Relaxed surfaces of C4K3S (P-3m1)

Miller indices refer to the conventional cell with roughly a = 5.0 Å, c = 18.4 Å. A slab's termination, or an adsorbate's site, needn't be the most stable one. Unless it was free, the lattice is the bulk crystal's, which may come from another functional.

A (0001) slab (8 C, 6 K and 2 S atoms), relaxed in r2SCAN+rVV10:
16
Lattice="4.9539 0 0 -2.4769 4.2902 0 0 0 30.6365" pbc="T T F"
K 0 2.86 7.737
K 2.477 1.43 10.18
S 0 2.86 10.972
K 0 0 12.44
C 1.24 0.716 15.317
C 3.714 0.716 15.317
C 0 1.432 15.32
C 2.477 1.43 15.313
C 0 2.86 15.323
C 2.477 2.858 15.317
C -1.237 3.574 15.32
C 1.237 3.574 15.32
K 0 0 18.196
S 2.477 1.43 19.664
K 0 2.86 20.456
K 2.477 1.43 22.899
